Relaxed structures from a DFT study of P on Si's site next to a vacancy of Si in SiGe (F-43m); an ordered alloy

They can include metastable forms, forms that only their symmetry keeps from distorting, and reference structures, such as a clean host or a free molecule. Many lattices were held, and may come from another functional. Learned potentials proposed many of the starting structures, and made any amorphous part.

A supercell with the defect (108 Ge, 1 P and 106 Si atoms, net moment 1 μB), relaxed in HSE06:
215
Lattice="-0.0001 0 -16.6403 16.6402 0 0.0001 0 -16.6402 0" pbc="T T T"
Ge 8.325 -13.863 -16.637
Ge 13.874 -13.839 -16.62
Ge 11.113 -11.082 -16.623
Ge 16.637 -11.082 -16.631
Ge 2.759 -8.316 -16.632
Ge 8.331 -8.317 -16.634
Ge 13.873 -8.312 -16.633
Ge 16.635 -5.548 -16.636
Si 6.936 -15.252 -15.254
Si 1.383 -15.246 -15.251
Si 12.486 -15.242 -15.252
Si 4.163 -12.481 -15.256
Si 9.717 -12.473 -15.251
Si 6.937 -9.704 -15.25
Si 4.152 -6.934 -15.25
Si 6.925 -4.157 -15.269
Si 4.153 -1.388 -15.259
Si 9.708 -1.38 -15.259
Si 15.255 -1.388 -15.251
Si 15.254 -12.428 -15.204
Si 1.372 -9.697 -15.234
Si 12.5 -9.685 -15.22
Si 9.718 -6.926 -15.242
Si 15.247 -6.921 -15.237
Si 1.381 -4.17 -15.239
Si 12.482 -4.157 -15.249
Ge 8.327 -16.632 -13.867
Ge 13.869 -16.635 -13.869
Ge 5.549 -13.865 -13.867
Ge 16.637 -13.851 -13.854
Ge 11.109 -13.849 -13.86
Ge 2.773 -11.092 -13.872
Ge 8.329 -11.088 -13.865
Ge 5.542 -8.318 -13.863
Ge 8.305 -5.542 -13.88
Ge 5.547 -2.77 -13.874
Ge 11.089 -2.767 -13.871
Ge 16.636 -2.782 -13.855
Ge 2.768 -0.001 -13.869
Ge 13.895 -11.003 -13.762
Ge 11.11 -8.306 -13.837
Ge 16.633 -8.297 -13.835
Ge 2.772 -5.556 -13.841
Ge 13.861 -5.536 -13.847
Si 4.156 -15.252 -12.485
Si 9.719 -15.244 -12.479
Si 15.255 -15.248 -12.476
Si 1.396 -12.463 -12.47
Si 6.947 -12.482 -12.483
Si 12.494 -12.453 -12.46
Si 4.165 -9.727 -12.477
Si 9.714 -9.697 -12.472
Si 6.93 -6.933 -12.481
Si 4.164 -4.158 -12.48
Si 9.673 -4.141 -12.5
Si 1.384 -1.391 -12.479
Si 6.927 -1.376 -12.485
Si 12.481 -1.383 -12.485
Si 1.357 -6.926 -12.429
Si 12.489 -6.903 -12.425
Si 15.265 -4.182 -12.448
Si 15.255 -9.526 -12.301
Ge 5.545 -16.633 -11.094
Ge 11.103 -16.634 -11.094
Ge 2.769 -13.872 -11.092
Ge 8.337 -13.857 -11.09
Ge 13.886 -13.846 -11.087
Ge 0.024 -11.054 -11.06
Ge 5.563 -11.101 -11.094
Ge 11.115 -11.06 -11.081
Ge 2.776 -8.345 -11.079
Ge 8.317 -8.316 -11.091
Ge 5.536 -5.558 -11.094
Ge 11.046 -5.516 -11.115
Ge 2.774 -2.779 -11.097
Ge 8.303 -2.765 -11.097
Ge 13.857 -2.78 -11.102
Ge 16.636 -0.005 -11.093
Ge 16.583 -5.601 -11.007
Ge 13.895 -8.046 -10.813
Si 1.381 -15.259 -9.705
Si 6.943 -15.251 -9.707
Si 12.493 -15.245 -9.706
Si 4.178 -12.5 -9.723
Si 9.724 -12.464 -9.698
Si 15.26 -12.453 -9.676
P 1.428 -9.722 -9.656
Si 6.938 -9.709 -9.704
Si 12.496 -9.66 -9.667
Si 4.153 -6.939 -9.682
Si 9.702 -6.93 -9.706
Si 1.39 -4.183 -9.714
Si 6.924 -4.164 -9.707
Si 12.461 -4.173 -9.729
Si 4.159 -1.388 -9.707
Si 9.708 -1.387 -9.715
Si 15.249 -1.4 -9.714
Ge 16.5 -8.156 -8.639
Ge 13.864 -5.762 -8.599
Ge -0.001 -13.87 -8.316
Ge 5.547 -13.882 -8.313
Ge 11.104 -13.863 -8.317
Ge 2.809 -11.122 -8.32
Ge 8.312 -11.104 -8.313
Ge 13.878 -11.063 -8.289
Ge 5.555 -8.323 -8.315
Ge 11.051 -8.337 -8.294
Ge 2.758 -5.561 -8.299
Ge 8.314 -5.548 -8.32
Ge 5.542 -2.776 -8.319
Ge 11.09 -2.778 -8.325
Ge 16.632 -2.806 -8.34
Ge 2.761 -0.014 -8.321
Ge 8.326 -0.002 -8.32
Ge 13.872 -0.006 -8.325
Si 15.235 -4.308 -7.09
Si 15.337 -9.642 -7.019
Si 1.343 -7.018 -7.016
Si 12.493 -6.945 -6.988
Si 4.15 -15.266 -6.934
Si 9.717 -15.257 -6.935
Si 15.25 -15.257 -6.932
Si 1.374 -12.474 -6.932
Si 6.93 -12.493 -6.928
Si 12.487 -12.473 -6.93
Si 4.163 -9.698 -6.928
Si 9.679 -9.721 -6.914
Si 6.933 -6.932 -6.926
Si 4.158 -4.167 -6.934
Si 9.706 -4.163 -6.938
Si 1.37 -1.408 -6.94
Si 6.935 -1.39 -6.936
Si 12.486 -1.402 -6.946
Ge 2.773 -13.866 -5.551
Ge 16.63 -11.063 -5.569
Ge 2.754 -8.316 -5.566
Ge 13.894 -8.326 -5.602
Ge 11.107 -5.554 -5.573
Ge 16.636 -5.596 -5.617
Ge 13.877 -2.856 -5.633
Ge 2.767 -2.783 -5.553
Ge 16.637 -0.011 -5.553
Ge 8.327 -13.873 -5.544
Ge 13.87 -13.864 -5.545
Ge 5.543 -11.104 -5.544
Ge 11.095 -11.094 -5.543
Ge 8.308 -8.324 -5.533
Ge 5.543 -5.549 -5.543
Ge 8.32 -2.775 -5.547
Ge 5.545 -0.006 -5.547
Ge 11.104 -0.008 -5.549
Si 1.381 -15.256 -4.164
Si 6.935 -15.257 -4.161
Si 12.486 -15.255 -4.16
Si 4.155 -12.483 -4.154
Si 9.712 -12.481 -4.155
Si 15.26 -12.468 -4.173
Si 1.388 -9.708 -4.167
Si 12.501 -9.698 -4.187
Si 4.15 -6.94 -4.169
Si 9.718 -6.938 -4.171
Si 15.251 -6.94 -4.187
Si 1.365 -4.186 -4.201
Si 6.934 -4.163 -4.159
Si 12.488 -4.173 -4.181
Si 4.154 -1.394 -4.164
Si 9.711 -1.389 -4.163
Si 15.249 -1.432 -4.205
Si 6.923 -9.71 -4.148
Ge 5.549 -13.869 -2.772
Ge 11.101 -13.866 -2.767
Ge 16.638 -13.86 -2.778
Ge 2.768 -11.092 -2.77
Ge 8.326 -11.092 -2.767
Ge 13.873 -11.086 -2.782
Ge 5.535 -8.32 -2.767
Ge 11.111 -8.321 -2.784
Ge 16.636 -8.319 -2.786
Ge 2.756 -5.554 -2.792
Ge 13.874 -5.554 -2.785
Ge 8.329 -5.549 -2.778
Ge 5.542 -2.777 -2.775
Ge 11.104 -2.778 -2.785
Ge 16.637 -2.792 -2.795
Ge 2.771 -0.003 -2.776
Ge 8.323 -0.002 -2.774
Ge 13.872 -0.019 -2.791
Si 4.159 -15.256 -1.388
Si 9.71 -15.252 -1.386
Si 15.255 -15.248 -1.388
Si 1.382 -12.477 -1.381
Si 6.936 -12.479 -1.384
Si 12.49 -12.468 -1.384
Si 4.15 -9.705 -1.377
Si 9.723 -9.701 -1.383
Si 15.254 -9.699 -1.388
Si 1.376 -6.934 -1.39
Si 6.937 -6.936 -1.387
Si 12.486 -6.932 -1.389
Si 4.144 -4.166 -1.399
Si 9.716 -4.161 -1.392
Si 15.252 -4.164 -1.391
Si 1.378 -1.395 -1.396
Si 6.932 -1.388 -1.391
Si 12.485 -1.389 -1.391
Ge 11.1 -16.634 -0.003
Ge 2.772 -13.866 -0.001
Ge 5.548 -11.09 0.001
Ge 5.536 -5.547 -0.009
Ge 11.1 -5.545 0.001
Ge 2.764 -2.782 0
Ge 8.324 -2.772 -0.008
Ge 13.869 -2.774 0
Ge -0.001 0.001 -0.002
Ge 5.547 -0.001 -0.001

A supercell with the defect (108 Ge, 1 P and 106 Si atoms, net moment 3 μB), relaxed in HSE06:
215
Lattice="-0.0001 0 -16.6403 16.6402 0 0.0001 0 -16.6402 0" pbc="T T T"
Ge 13.868 -13.863 -16.636
Ge 11.1 -11.089 -16.635
Ge 8.32 -8.319 -16.635
Ge 13.868 -8.317 -16.638
Ge 5.542 -5.548 -16.636
Ge 11.096 -5.548 -16.635
Ge 16.637 -5.548 -16.638
Ge 2.769 -2.779 -16.635
Ge 8.32 -2.775 -16.638
Ge 13.868 -2.776 -16.635
Ge -0.002 0 -16.636
Ge 11.095 0 -16.638
Si 6.936 -15.256 -15.255
Si 12.483 -15.254 -15.251
Si 4.163 -12.483 -15.261
Si 9.711 -12.478 -15.253
Si 1.382 -9.703 -15.255
Si 6.934 -4.163 -15.251
Si 4.158 -1.391 -15.253
Si 9.709 -1.389 -15.251
Si 1.386 -15.249 -15.249
Si 15.255 -12.47 -15.247
Si 6.929 -9.706 -15.249
Si 12.49 -9.701 -15.24
Si 4.15 -6.935 -15.247
Si 9.716 -6.935 -15.243
Si 15.25 -6.93 -15.247
Si 1.381 -4.17 -15.24
Si 12.485 -4.165 -15.245
Si 15.255 -1.396 -15.243
Ge 5.548 -13.868 -13.87
Ge 11.097 -13.865 -13.864
Ge 16.637 -13.859 -13.86
Ge 2.774 -11.095 -13.879
Ge 8.325 -11.09 -13.867
Ge 5.539 -8.316 -13.86
Ge 16.638 -8.318 -13.863
Ge 8.323 -5.548 -13.864
Ge 5.545 -2.777 -13.864
Ge 11.096 -2.776 -13.863
Ge 2.77 -0.005 -13.867
Ge 8.322 -0.002 -13.865
Ge 13.868 -0.003 -13.864
Ge 13.881 -11.082 -13.843
Ge 11.116 -8.313 -13.845
Ge 2.761 -5.561 -13.843
Ge 13.869 -5.549 -13.847
Ge 16.633 -2.795 -13.844
Si 4.163 -15.261 -12.485
Si 9.712 -15.255 -12.478
Si 15.255 -15.254 -12.477
Si 1.406 -12.476 -12.477
Si 6.941 -12.484 -12.485
Si 12.483 -12.472 -12.475
Si 4.156 -9.726 -12.477
Si 9.715 -9.703 -12.478
Si 6.933 -6.935 -12.477
Si 4.151 -4.163 -12.475
Si 9.714 -4.166 -12.475
Si 1.383 -1.395 -12.478
Si 6.935 -1.391 -12.478
Si 12.486 -1.394 -12.475
Si 15.244 -9.651 -12.439
Si 1.331 -6.924 -12.44
Si 12.526 -6.95 -12.434
Si 15.27 -4.206 -12.434
Ge 2.775 -13.879 -11.097
Ge 8.325 -13.866 -11.093
Ge 13.878 -13.854 -11.094
Ge 0.007 -11.08 -11.097
Ge 5.559 -11.095 -11.097
Ge 11.106 -11.079 -11.089
Ge 2.76 -8.327 -11.097
Ge 8.326 -8.317 -11.092
Ge 5.534 -5.558 -11.094
Ge 11.11 -5.552 -11.091
Ge 2.759 -2.786 -11.089
Ge 8.322 -2.781 -11.092
Ge 13.872 -2.79 -11.091
Ge 5.546 -0.005 -11.093
Ge 11.101 -0.002 -11.092
Ge 16.637 -0.006 -11.092
Ge 13.979 -8.219 -10.966
Ge 16.54 -5.659 -10.967
Si 1.384 -15.259 -9.707
Si 6.93 -15.25 -9.709
Si 12.488 -15.247 -9.705
Si 4.154 -12.474 -9.73
Si 9.713 -12.474 -9.707
Si 15.256 -12.462 -9.687
P 1.35 -9.67 -9.694
Si 6.939 -9.704 -9.707
Si 12.51 -9.675 -9.718
Si 4.142 -6.936 -9.687
Si 9.716 -6.933 -9.705
Si 1.355 -4.189 -9.718
Si 6.927 -4.168 -9.705
Si 12.518 -4.198 -9.696
Si 4.154 -1.393 -9.707
Si 9.715 -1.394 -9.706
Si 15.253 -1.396 -9.705
Ge 16.441 -8.121 -8.545
Ge 13.944 -5.624 -8.371
Ge 5.538 -13.858 -8.318
Ge 11.094 -13.865 -8.32
Ge 16.635 -13.872 -8.323
Ge 2.761 -11.081 -8.338
Ge 8.324 -11.092 -8.319
Ge 13.856 -11.078 -8.313
Ge 5.552 -8.315 -8.323
Ge 11.103 -8.321 -8.32
Ge 2.758 -5.536 -8.313
Ge 8.323 -5.548 -8.322
Ge 0.001 -2.783 -8.32
Ge 5.545 -2.774 -8.321
Ge 11.111 -2.791 -8.322
Ge 2.772 -0.003 -8.32
Ge 8.321 -0.001 -8.321
Ge 13.868 -0.003 -8.322
Si 15.271 -9.652 -7.005
Si 1.332 -6.951 -7.005
Si 12.497 -6.924 -6.953
Si 15.244 -4.177 -6.953
Si 4.155 -15.251 -6.937
Si 9.706 -15.253 -6.935
Si 15.249 -15.256 -6.932
Si 1.361 -12.463 -6.944
Si 6.931 -12.475 -6.937
Si 12.478 -12.479 -6.933
Si 4.143 -9.681 -6.944
Si 9.71 -9.703 -6.935
Si 6.935 -6.929 -6.932
Si 4.159 -4.158 -6.933
Si 9.711 -4.162 -6.936
Si 1.383 -1.39 -6.935
Si 6.933 -1.386 -6.935
Si 12.482 -1.391 -6.936
Ge 2.771 -13.852 -5.559
Ge 5.532 -11.091 -5.559
Ge 16.624 -11.055 -5.576
Ge 2.735 -8.304 -5.577
Ge 13.874 -8.318 -5.569
Ge 16.638 -5.553 -5.569
Ge 11.098 -5.548 -5.553
Ge 13.868 -2.778 -5.552
Ge 5.545 -16.638 -5.548
Ge 8.318 -13.865 -5.548
Ge 13.865 -13.864 -5.548
Ge 11.094 -11.091 -5.547
Ge 8.321 -8.32 -5.548
Ge 5.544 -5.545 -5.548
Ge 2.771 -2.773 -5.548
Ge 8.321 -2.773 -5.548
Ge -0.001 0 -5.548
Ge 11.094 -0.001 -5.548
Si 6.932 -15.253 -4.161
Si 12.481 -15.253 -4.159
Si 1.382 -15.244 -4.168
Si 4.155 -12.475 -4.163
Si 9.706 -12.477 -4.161
Si 15.25 -12.462 -4.178
Si 1.378 -9.698 -4.172
Si 6.924 -9.703 -4.168
Si 12.488 -9.703 -4.171
Si 4.142 -6.93 -4.178
Si 9.708 -6.933 -4.161
Si 15.252 -6.931 -4.172
Si 1.383 -4.167 -4.171
Si 6.933 -4.16 -4.159
Si 12.481 -4.161 -4.163
Si 4.157 -1.386 -4.161
Si 9.708 -1.388 -4.16
Si 15.254 -1.388 -4.161
Ge 2.77 -16.636 -2.777
Ge 5.545 -13.865 -2.776
Ge 11.093 -13.865 -2.773
Ge 16.637 -13.855 -2.784
Ge 2.767 -11.087 -2.781
Ge 8.316 -11.09 -2.777
Ge 13.867 -11.089 -2.778
Ge 5.535 -8.316 -2.784
Ge 11.097 -8.32 -2.777
Ge 16.635 -8.315 -2.779
Ge 2.769 -5.547 -2.778
Ge 8.32 -5.547 -2.771
Ge 13.869 -5.548 -2.776
Ge 0 -2.777 -2.777
Ge 5.545 -2.773 -2.773
Ge 11.095 -2.774 -2.772
Ge 8.32 0 -2.774
Ge 13.867 0 -2.771
Si 4.158 -15.253 -1.389
Si 9.708 -15.254 -1.386
Si 15.254 -15.248 -1.388
Si 1.383 -12.476 -1.392
Si 6.933 -12.478 -1.389
Si 12.483 -12.477 -1.387
Si 4.156 -9.703 -1.392
Si 9.708 -9.704 -1.386
Si 15.252 -9.703 -1.389
Si 1.382 -6.932 -1.389
Si 6.928 -6.934 -1.388
Si 12.481 -6.933 -1.387
Si 4.156 -4.163 -1.387
Si 9.709 -4.162 -1.383
Si 15.253 -4.161 -1.386
Si 1.384 -1.388 -1.386
Si 6.934 -1.388 -1.386
Si 12.482 -1.388 -1.383
Ge 2.77 -13.866 -0.004
Ge 8.321 -13.866 0
Ge -0.001 -11.09 -0.002
Ge 5.546 -11.09 -0.004
Ge 2.77 -8.319 -0.002
Ge 5.546 -0.001 0
